Relaxed surfaces of ScSb8Se8Ta40 (P4/mmm)

Miller indices refer to the conventional cell with roughly a = 9.6 Å, c = 12.9 Å. A slab's termination, or an adsorbate's site, needn't be the most stable one. Unless it was free, the lattice is the bulk crystal's, which may come from another functional.

A (310) slab (32 Sb, 4 Sc, 32 Se and 160 Ta atoms), relaxed in r2SCAN with the first 86 atoms held:
228
Lattice="13.0858 0 0 0 30.459 0 0 0 26.3716" pbc="T T F"
Sb 1.844 3.811 11.29
Ta 4.935 3.809 11.284
Ta 8.151 3.809 11.284
Sb 11.241 3.811 11.29
Se 2.159 11.394 11.288
Ta 4.976 11.43 11.276
Ta 8.11 11.43 11.276
Se 10.927 11.394 11.288
Se 2.159 19.028 11.251
Ta 4.976 19.039 11.287
Ta 8.11 19.039 11.287
Se 10.927 19.028 11.251
Sb 1.844 26.663 11.275
Ta 4.935 26.657 11.277
Ta 8.151 26.657 11.277
Sb 11.241 26.663 11.275
Ta 6.543 1.525 12.037
Ta 3.372 9.138 12.04
Ta 6.543 9.138 12.04
Ta 9.714 9.138 12.04
Ta 3.378 16.774 11.997
Ta 6.543 16.751 12.044
Ta 9.708 16.774 11.997
Sc 0 24.367 12.04
Ta 3.425 24.367 12.04
Ta 6.543 24.367 12.04
Ta 9.661 24.367 12.04
Ta 3.378 1.501 12.083
Ta 9.708 1.501 12.083
Ta 4.976 6.846 12.804
Ta 8.11 6.846 12.804
Se 2.159 6.881 12.793
Se 10.927 6.881 12.793
Sb 1.844 14.464 12.791
Ta 4.935 14.466 12.797
Ta 8.151 14.466 12.797
Sb 11.241 14.464 12.791
Sb 1.844 22.072 12.806
Ta 4.935 22.078 12.803
Ta 8.151 22.078 12.803
Sb 11.241 22.072 12.806
Se 2.159 29.707 12.83
Ta 4.976 29.695 12.794
Ta 8.11 29.695 12.794
Se 10.927 29.707 12.83
Ta 3.378 12.141 13.542
Ta 9.708 12.141 13.542
Ta 3.341 4.569 13.563
Ta 6.543 4.569 13.563
Ta 9.745 4.569 13.563
Ta 6.543 12.187 13.565
Ta 3.341 19.798 13.563
Ta 6.543 19.798 13.563
Ta 9.745 19.798 13.563
Ta 6.543 27.41 13.562
Ta 3.378 27.456 13.585
Ta 9.708 27.456 13.585
Se 2.159 2.256 14.334
Ta 4.976 2.292 14.322
Ta 8.11 2.292 14.322
Se 10.927 2.256 14.334
Se 2.159 9.89 14.297
Ta 4.976 9.902 14.332
Ta 8.11 9.902 14.332
Se 10.927 9.89 14.297
Sb 1.844 17.525 14.321
Ta 4.935 17.519 14.323
Ta 8.151 17.519 14.323
Sb 11.241 17.525 14.321
Sb 1.844 25.132 14.336
Ta 4.935 25.13 14.33
Ta 8.151 25.13 14.33
Sb 11.241 25.132 14.336
Ta 3.378 7.636 15.043
Ta 9.708 7.636 15.043
Ta 3.372 0 15.086
Ta 6.543 0 15.086
Ta 9.714 0 15.086
Ta 6.543 7.613 15.09
Sc 0 15.23 15.086
Ta 3.425 15.23 15.086
Ta 6.543 15.23 15.086
Ta 9.661 15.23 15.086
Ta 3.378 22.823 15.129
Ta 6.543 22.846 15.083
Ta 9.708 22.823 15.129
Sb 2.378 12.672 7.547
Sb 10.708 12.672 7.547
Sb 2.217 5.111 7.714
Sb 10.869 5.111 7.714
Ta 3.659 7.607 7.739
Ta 9.427 7.607 7.739
Ta 3.695 15.169 7.699
Ta 9.391 15.169 7.699
Ta 6.543 15.395 7.749
Ta 3.673 22.792 7.722
Ta 9.413 22.792 7.722
Ta 3.694 30.437 7.725
Ta 9.392 30.437 7.725
Ta 6.543 0.21 7.783
Ta 6.543 7.725 7.759
Se 2.543 20.347 7.819
Se 10.542 20.347 7.819
Ta 6.543 23.035 7.752
Se 2.559 28.005 7.77
Se 10.526 28.005 7.77
Ta 5.025 5.416 8.32
Ta 8.061 5.416 8.32
Ta 5.06 13.014 8.343
Ta 8.026 13.014 8.343
Ta 5.108 20.645 8.328
Ta 7.978 20.645 8.328
Ta 5.099 28.275 8.339
Ta 7.987 28.275 8.339
Ta 3.601 2.976 8.973
Ta 9.485 2.976 8.973
Ta 6.543 3.061 9.036
Ta 6.543 10.64 9.01
Ta 3.586 18.263 9.049
Ta 6.543 18.254 9.014
Ta 9.5 18.263 9.049
Ta 3.576 25.9 8.983
Ta 6.543 25.906 9.027
Ta 9.51 25.9 8.983
Sc 0 3.301 9.107
Ta 3.544 10.6 9.058
Ta 9.542 10.6 9.058
Sb 1.86 23.677 9.632
Sb 11.226 23.677 9.632
Sb 1.82 0.825 9.652
Sb 11.266 0.825 9.652
Se 2.17 8.399 9.745
Se 10.916 8.399 9.745
Se 2.22 16.02 9.669
Se 10.866 16.02 9.669
Ta 4.964 0.741 9.908
Ta 8.122 0.741 9.908
Ta 4.991 8.355 9.888
Ta 8.094 8.355 9.888
Ta 5 15.953 9.89
Ta 8.086 15.953 9.89
Ta 4.964 23.591 9.872
Ta 8.122 23.591 9.872
Ta 3.329 21.262 10.449
Ta 9.757 21.262 10.449
Ta 3.324 6.104 10.499
Ta 9.762 6.104 10.499
Ta 3.32 13.675 10.472
Ta 9.765 13.675 10.472
Ta 3.273 28.928 10.457
Ta 9.813 28.928 10.457
Ta 6.543 6.077 10.607
Ta 6.543 13.707 10.622
Ta 6.543 21.33 10.635
Ta 6.543 28.936 10.629
Ta 4.927 5.315 15.789
Ta 8.159 5.315 15.789
Sb 1.833 5.355 15.843
Sb 11.252 5.355 15.843
Ta 4.923 12.912 15.82
Ta 8.163 12.912 15.82
Ta 4.959 20.534 15.808
Ta 8.127 20.534 15.808
Ta 4.959 28.165 15.796
Ta 8.127 28.165 15.796
Sb 1.841 12.959 15.889
Sb 11.245 12.959 15.889
Se 2.138 20.566 15.852
Se 10.948 20.566 15.852
Se 2.139 28.172 15.851
Se 10.947 28.172 15.851
Ta 6.543 10.63 16.422
Ta 6.543 18.24 16.405
Ta 6.543 25.903 16.412
Ta 6.543 3.065 16.485
Ta 3.298 2.995 16.655
Ta 9.788 2.995 16.655
Ta 3.26 10.623 16.675
Ta 9.826 10.623 16.675
Ta 3.299 18.293 16.695
Ta 9.787 18.293 16.695
Ta 3.299 25.859 16.697
Ta 9.787 25.859 16.697
Ta 5.036 0.802 17.312
Ta 8.05 0.802 17.312
Ta 4.976 8.417 17.309
Ta 8.11 8.417 17.309
Ta 5.012 16.025 17.342
Ta 8.074 16.025 17.342
Ta 5.061 23.679 17.33
Ta 8.025 23.679 17.33
Se 2.342 0.715 17.534
Se 10.744 0.715 17.534
Se 2.399 23.585 17.637
Se 10.687 23.585 17.637
Sb 2.072 8.353 17.822
Sb 11.013 8.353 17.822
Sb 2.147 15.992 17.804
Sb 10.939 15.992 17.804
Ta 3.575 21.318 17.95
Ta 9.51 21.318 17.95
Ta 3.564 6.028 18.019
Ta 6.543 6.004 17.97
Ta 9.522 6.028 18.019
Ta 3.583 13.629 18.041
Ta 6.543 13.571 17.988
Ta 9.503 13.629 18.041
Ta 6.543 21.214 17.969
Ta 3.521 28.897 17.957
Ta 6.543 28.909 17.975
Ta 9.565 28.897 17.957
Sc 0 5.778 18.133
Ta 4.951 3.751 18.621
Ta 8.134 3.751 18.621
Ta 5.081 11.156 18.628
Ta 8.005 11.156 18.628
Ta 5.1 18.789 18.631
Ta 7.986 18.789 18.631
Ta 5.061 26.556 18.602
Ta 8.025 26.556 18.602
Sb 2.206 3.967 19.342
Sb 10.88 3.967 19.342
Se 2.706 11.627 19.339
Se 10.38 11.627 19.339
Se 2.697 19.336 19.272
Se 10.388 19.336 19.272
Sb 2.554 26.882 19.565
Sb 10.532 26.882 19.565

A (210) slab (24 Sb, 3 Sc, 24 Se and 120 Ta atoms), relaxed in r2SCAN with the first 57 atoms held:
171
Lattice="13.0858 0 0 0 21.5378 0 0 0 26.7714" pbc="T T F"
Ta 3.378 3.215 11.818
Ta 6.543 3.232 11.769
Ta 9.708 3.215 11.818
Se 2.159 8.641 11.76
Ta 4.976 8.608 11.776
Ta 8.11 8.608 11.776
Se 10.927 8.641 11.76
Ta 3.378 13.954 11.758
Ta 6.543 14.003 11.774
Ta 9.708 13.954 11.758
Sb 1.844 19.394 11.768
Ta 4.935 19.389 11.77
Ta 8.151 19.389 11.77
Sb 11.241 19.394 11.768
Ta 4.976 1.073 12.842
Ta 8.11 1.073 12.842
Ta 3.341 6.461 12.85
Ta 6.543 6.461 12.85
Ta 9.745 6.461 12.85
Se 2.159 11.833 12.823
Se 10.927 11.833 12.823
Sc 0 17.23 12.85
Ta 3.425 17.23 12.85
Ta 6.543 17.23 12.85
Ta 9.661 17.23 12.85
Se 2.159 1.09 12.876
Se 10.927 1.09 12.876
Ta 4.976 11.849 12.857
Ta 8.11 11.849 12.857
Se 2.159 4.281 13.94
Ta 4.976 4.315 13.923
Ta 8.11 4.315 13.923
Se 10.927 4.281 13.94
Ta 3.378 9.707 13.881
Ta 6.543 9.691 13.93
Ta 9.708 9.707 13.881
Sb 1.844 15.066 13.932
Ta 4.935 15.072 13.929
Ta 8.151 15.072 13.929
Sb 11.241 15.066 13.932
Ta 3.378 20.507 13.942
Ta 6.543 20.457 13.925
Ta 9.708 20.507 13.942
Ta 3.372 2.154 15.003
Ta 6.543 2.154 15.003
Ta 9.714 2.154 15.003
Sb 1.844 7.533 14.993
Ta 4.935 7.536 14.999
Ta 8.151 7.536 14.999
Sb 11.241 7.533 14.993
Ta 3.341 12.923 15.003
Ta 6.543 12.923 15.003
Ta 9.745 12.923 15.003
Sb 1.844 18.312 15.014
Ta 4.935 18.309 15.008
Ta 8.151 18.309 15.008
Sb 11.241 18.312 15.014
Sb 2.22 6.163 7.076
Sb 10.866 6.163 7.076
Se 2.743 16.885 7.081
Se 10.342 16.885 7.081
Ta 3.751 1.145 7.674
Ta 9.335 1.145 7.674
Ta 6.543 1.282 7.704
Ta 4.979 6.495 7.691
Ta 8.107 6.495 7.691
Ta 3.755 11.935 7.694
Ta 9.331 11.935 7.694
Ta 6.543 11.97 7.658
Ta 5.129 17.414 7.669
Ta 7.957 17.414 7.669
Se 2.429 20.467 8.245
Se 10.656 20.467 8.245
Se 2.359 9.751 8.361
Se 10.727 9.751 8.361
Ta 3.594 4.208 8.535
Ta 9.491 4.208 8.535
Ta 6.543 4.311 8.545
Ta 6.543 15.069 8.535
Sc 0 4.616 8.572
Ta 5.06 9.716 8.607
Ta 8.026 9.716 8.607
Ta 3.573 14.959 8.567
Ta 9.513 14.959 8.567
Ta 5.077 20.477 8.599
Ta 8.009 20.477 8.599
Sb 1.836 2.189 9.526
Sb 11.249 2.189 9.526
Ta 3.335 7.59 9.524
Ta 9.75 7.59 9.524
Ta 3.346 18.346 9.486
Ta 9.739 18.346 9.486
Se 2.198 12.918 9.6
Se 10.887 12.918 9.6
Ta 6.543 7.518 9.703
Ta 5.024 12.908 9.739
Ta 8.062 12.908 9.739
Ta 4.978 2.135 9.76
Ta 8.108 2.135 9.76
Ta 6.543 18.342 9.79
Sb 1.874 16.154 10.591
Sb 11.211 16.154 10.591
Sb 1.894 5.391 10.65
Ta 4.924 5.392 10.692
Ta 8.162 5.392 10.692
Sb 11.192 5.391 10.65
Ta 3.314 10.75 10.68
Ta 9.772 10.75 10.68
Ta 4.92 16.147 10.674
Ta 8.166 16.147 10.674
Ta 3.261 21.527 10.668
Ta 9.825 21.527 10.668
Ta 6.543 10.751 10.781
Ta 6.543 21.523 10.786
Ta 6.543 5.4 16.001
Ta 6.543 16.165 15.983
Ta 3.324 5.371 16.086
Ta 9.762 5.371 16.086
Ta 4.912 10.763 16.082
Ta 8.174 10.763 16.082
Ta 3.311 16.17 16.146
Ta 9.775 16.17 16.146
Ta 4.964 21.534 16.081
Ta 8.122 21.534 16.081
Se 2.174 0.01 16.166
Se 10.912 0.01 16.166
Sb 1.826 10.74 16.159
Sb 11.26 10.74 16.159
Ta 5.001 3.242 17.028
Ta 8.085 3.242 17.028
Ta 5.011 14.013 17.025
Ta 8.075 14.013 17.025
Ta 6.543 19.372 16.992
Ta 6.543 8.608 17.06
Se 2.17 3.215 17.166
Se 10.915 3.215 17.166
Ta 3.383 8.601 17.223
Ta 9.703 8.601 17.223
Se 2.208 13.996 17.204
Se 10.877 13.996 17.204
Ta 3.332 19.37 17.257
Ta 9.754 19.37 17.257
Ta 6.543 1.122 18.235
Ta 3.552 1.181 18.17
Ta 9.534 1.181 18.17
Ta 4.987 6.412 18.154
Ta 8.099 6.412 18.154
Sc 0 9.137 18.161
Ta 3.537 11.935 18.198
Ta 6.543 11.874 18.221
Ta 9.548 11.935 18.198
Ta 5.065 17.222 18.168
Ta 8.021 17.222 18.168
Se 2.412 17.225 18.509
Se 10.673 17.225 18.509
Sb 2.153 6.576 18.749
Sb 10.933 6.576 18.749
Ta 3.69 4.23 19.069
Ta 6.543 4.191 19.053
Ta 9.395 4.23 19.069
Ta 5.039 9.672 19.096
Ta 8.047 9.672 19.096
Ta 6.543 14.914 19.099
Ta 3.769 15.01 19.094
Ta 9.317 15.01 19.094
Ta 5.079 20.341 19.06
Ta 8.007 20.341 19.06
Sb 2.335 9.968 19.813
Sb 10.751 9.968 19.813
Sb 2.562 20.859 19.93
Sb 10.524 20.859 19.93

A (111) slab (16 Sb, 2 Sc, 16 Se and 80 Ta atoms), relaxed in r2SCAN with the first 53 atoms held:
114
Lattice="13.6217 0 0 6.8109 14.7522 0 0 0 28.9823" pbc="T T F"
Ta 6.811 14.267 11.975
Ta 10.212 14.267 11.975
Ta 13.622 14.267 11.975
Ta 17.031 14.267 11.975
Se 5.129 4.18 12.507
Se 8.493 4.18 12.507
Sb 11.911 4.473 12.626
Sb 15.333 4.473 12.626
Ta 8.517 12.053 12.746
Ta 18.726 12.053 12.746
Ta 11.913 12.088 12.767
Ta 15.33 12.088 12.767
Ta 3.454 2.323 13.436
Ta 6.811 2.328 13.439
Ta 10.168 2.323 13.436
Ta 13.622 2.281 13.414
Ta 10.216 9.854 13.517
Ta 13.622 9.909 13.492
Ta 17.027 9.854 13.517
Ta 6.811 9.865 13.577
Ta 5.102 0.116 14.214
Ta 8.519 0.116 14.214
Ta 1.706 0.153 14.231
Ta 11.915 0.153 14.231
Sb 11.911 7.745 14.329
Sb 15.333 7.745 14.329
Se 5.129 8.01 14.5
Se 8.493 8.01 14.5
Sc 13.622 5.319 14.996
Ta 6.811 12.697 14.992
Ta 10.216 12.695 14.996
Ta 13.622 12.693 14.999
Ta 17.027 12.695 14.996
Se 5.129 2.627 15.491
Se 8.493 2.627 15.491
Sb 1.711 2.893 15.662
Sb 11.911 2.893 15.662
Ta 5.102 10.521 15.777
Ta 8.519 10.521 15.777
Ta 11.915 10.484 15.761
Ta 15.328 10.484 15.761
Ta 6.811 0.773 16.414
Ta 13.622 0.728 16.5
Ta 3.405 0.783 16.474
Ta 10.216 0.783 16.474
Ta 6.811 8.31 16.552
Ta 10.168 8.315 16.555
Ta 17.075 8.315 16.555
Ta 13.622 8.357 16.577
Ta 8.519 13.302 17.225
Ta 11.915 13.337 17.245
Ta 15.328 13.337 17.245
Ta 18.724 13.302 17.225
Ta 6.811 13.598 7.719
Ta 13.622 13.532 7.822
Ta 10.213 13.564 7.776
Ta 17.031 13.564 7.776
Sb 8.503 11.285 8.062
Sb 18.74 11.285 8.062
Se 11.936 11.504 8.294
Se 15.308 11.504 8.294
Sb 4.876 5.43 8.965
Sb 8.746 5.43 8.965
Ta 3.329 1.215 9.053
Ta 10.293 1.215 9.053
Ta 13.622 1.156 9.061
Ta 6.811 1.252 9.088
Ta 8.51 13.702 9.808
Ta 18.733 13.702 9.808
Ta 11.913 13.779 9.839
Ta 15.33 13.779 9.839
Sc 6.811 7.268 9.95
Ta 6.811 3.808 10.339
Ta 13.622 3.56 10.41
Ta 10.254 11.48 10.441
Ta 13.622 11.485 10.436
Ta 16.989 11.48 10.441
Ta 3.366 3.712 10.457
Ta 10.256 3.712 10.457
Ta 6.811 11.481 10.472
Ta 5.112 1.705 11.224
Ta 8.51 1.705 11.224
Ta 1.708 1.684 11.269
Ta 11.914 1.684 11.269
Sb 5.078 9.326 11.256
Sb 8.544 9.326 11.256
Se 11.945 9.651 11.374
Se 15.298 9.651 11.374
Se 5.156 6.705 17.765
Se 8.466 6.705 17.765
Sb 11.993 6.358 17.876
Sb 15.25 6.358 17.876
Ta 6.811 11.08 17.869
Ta 10.246 11.241 17.945
Ta 13.622 11.157 17.936
Ta 16.998 11.241 17.945
Se 1.705 0.999 18.548
Se 11.917 0.999 18.548
Ta 11.773 9.058 18.584
Ta 15.47 9.058 18.584
Sb 5.118 1.283 18.743
Sb 8.504 1.283 18.743
Ta 4.831 9.113 18.668
Ta 8.791 9.113 18.668
Ta 10.268 13.884 19.505
Ta 13.622 13.86 19.456
Ta 16.976 13.884 19.505
Ta 6.811 13.953 19.61
Ta 8.272 11.722 19.998
Ta 18.972 11.722 19.998
Ta 11.978 11.815 19.977
Ta 15.265 11.815 19.977
Se 8.683 13.78 21.544
Se 18.56 13.78 21.544

A (111) slab (24 Sb, 3 Sc, 24 Se and 120 Ta atoms), relaxed in r2SCAN with the first 53 atoms held:
171
Lattice="13.6217 0 0 6.8109 14.7522 0 0 0 35.0238" pbc="T T F"
Sc 13.622 5.319 14.996
Ta 6.811 12.697 14.992
Ta 10.216 12.695 14.996
Ta 13.622 12.693 14.999
Ta 17.027 12.695 14.996
Se 5.129 2.627 15.491
Se 8.493 2.627 15.491
Sb 1.711 2.893 15.662
Sb 11.911 2.893 15.662
Ta 5.102 10.521 15.777
Ta 8.519 10.521 15.777
Ta 11.915 10.484 15.761
Ta 15.328 10.484 15.761
Ta 6.811 0.773 16.414
Ta 13.622 0.728 16.5
Ta 3.405 0.783 16.474
Ta 10.216 0.783 16.474
Ta 6.811 8.31 16.552
Ta 10.168 8.315 16.555
Ta 17.075 8.315 16.555
Ta 13.622 8.357 16.577
Ta 8.519 13.302 17.225
Ta 11.915 13.337 17.245
Ta 15.328 13.337 17.245
Ta 18.724 13.302 17.225
Sb 11.911 6.165 17.365
Sb 15.333 6.165 17.365
Se 5.129 6.457 17.484
Se 8.493 6.457 17.484
Ta 6.811 11.123 18.016
Ta 10.22 11.123 18.016
Ta 13.622 11.123 18.016
Ta 17.023 11.123 18.016
Se 1.682 1.036 18.549
Se 11.94 1.036 18.549
Sb 5.1 1.328 18.668
Sb 8.522 1.328 18.668
Ta 5.102 8.944 18.808
Ta 8.519 8.944 18.808
Ta 11.915 8.909 18.788
Ta 15.328 8.909 18.788
Ta 6.811 6.765 19.533
Ta 6.811 13.936 19.481
Ta 10.168 13.93 19.478
Ta 13.622 13.888 19.456
Ta 17.075 13.93 19.478
Ta 3.405 6.71 19.559
Ta 10.216 6.71 19.559
Ta 13.622 6.72 19.618
Ta 8.519 11.724 20.255
Ta 18.724 11.724 20.255
Ta 11.915 11.761 20.272
Ta 15.328 11.761 20.272
Ta 6.811 13.56 7.764
Ta 10.203 13.575 7.832
Ta 17.041 13.575 7.832
Ta 13.622 13.577 7.882
Sb 8.523 11.283 8.083
Sb 18.721 11.283 8.083
Se 11.944 11.534 8.308
Se 15.299 11.534 8.308
Sb 4.885 5.326 8.828
Sb 8.737 5.326 8.828
Ta 13.622 1.074 9.07
Ta 3.327 1.18 9.079
Ta 6.811 1.246 9.128
Ta 10.294 1.18 9.079
Ta 8.51 13.673 9.889
Ta 18.733 13.673 9.889
Ta 11.911 13.775 9.917
Ta 15.333 13.775 9.917
Sc 6.811 7.085 10.021
Ta 13.622 3.446 10.262
Ta 6.811 3.785 10.286
Ta 3.39 3.64 10.381
Ta 10.231 3.64 10.381
Ta 10.256 11.447 10.438
Ta 16.987 11.447 10.438
Ta 13.622 11.484 10.439
Ta 6.811 11.434 10.465
Sb 5.077 9.269 11.223
Sb 8.544 9.269 11.223
Ta 1.71 1.642 11.309
Ta 11.912 1.642 11.309
Ta 5.115 1.676 11.287
Ta 8.507 1.676 11.287
Se 11.952 9.626 11.35
Se 15.291 9.626 11.35
Ta 6.811 14.225 12.105
Ta 10.208 14.233 12.109
Ta 17.035 14.233 12.109
Ta 13.622 14.261 12.108
Se 5.146 4.221 12.401
Se 8.476 4.221 12.401
Sb 11.975 4.501 12.383
Sb 15.269 4.501 12.383
Ta 8.514 11.992 12.735
Ta 18.729 11.992 12.735
Ta 11.913 12.061 12.755
Ta 15.33 12.061 12.755
Ta 13.622 2.318 13.442
Ta 3.453 2.396 13.458
Ta 6.811 2.431 13.465
Ta 10.169 2.396 13.458
Ta 6.811 9.823 13.537
Ta 10.228 9.826 13.487
Ta 17.016 9.826 13.487
Ta 13.622 9.898 13.454
Ta 5.102 0.131 14.257
Ta 8.52 0.131 14.257
Ta 1.709 0.157 14.278
Ta 11.913 0.157 14.278
Sb 11.918 7.737 14.314
Sb 15.326 7.737 14.314
Se 5.121 8.011 14.486
Se 8.501 8.011 14.486
Sb 5.146 4.555 20.368
Sb 8.476 4.555 20.368
Se 11.956 4.822 20.507
Se 15.288 4.822 20.507
Ta 6.811 9.576 21.001
Ta 10.223 9.572 21.005
Ta 13.622 9.568 21.008
Ta 17.02 9.572 21.005
Sc 6.811 2.177 21.454
Se 8.496 14.242 21.54
Se 18.748 14.242 21.54
Ta 5.099 7.333 21.724
Ta 8.522 7.333 21.724
Sb 11.894 14.521 21.722
Sb 15.35 14.521 21.722
Ta 11.889 7.337 21.756
Ta 15.354 7.337 21.756
Ta 6.811 12.451 22.5
Ta 3.389 5.05 22.564
Ta 10.233 5.05 22.564
Ta 13.622 5.07 22.596
Ta 6.811 5.236 22.632
Ta 10.206 12.42 22.559
Ta 13.622 12.379 22.613
Ta 17.037 12.42 22.559
Ta 5.129 10.239 23.241
Ta 8.493 10.239 23.241
Ta 11.925 10.21 23.271
Ta 15.318 10.21 23.271
Se 1.673 3.488 23.805
Se 11.949 3.488 23.805
Ta 13.622 7.934 23.838
Ta 6.811 8.027 23.911
Ta 10.193 8.103 23.915
Ta 17.05 8.103 23.915
Sb 5.213 3.206 23.974
Sb 8.409 3.206 23.974
Ta 4.946 5.937 24.585
Ta 8.676 5.937 24.585
Ta 11.659 5.948 24.606
Ta 15.584 5.948 24.606
Se 11.907 12.631 24.64
Se 15.337 12.631 24.64
Sb 8.496 12.904 24.826
Sb 18.747 12.904 24.826
Ta 6.811 10.698 25.48
Ta 10.152 10.729 25.529
Ta 17.091 10.729 25.529
Ta 13.622 10.8 25.66
Ta 12.162 8.558 25.97
Ta 15.081 8.558 25.97
Ta 5.152 8.654 25.958
Ta 8.469 8.654 25.958
Se 11.736 10.567 27.573
Se 15.507 10.567 27.573
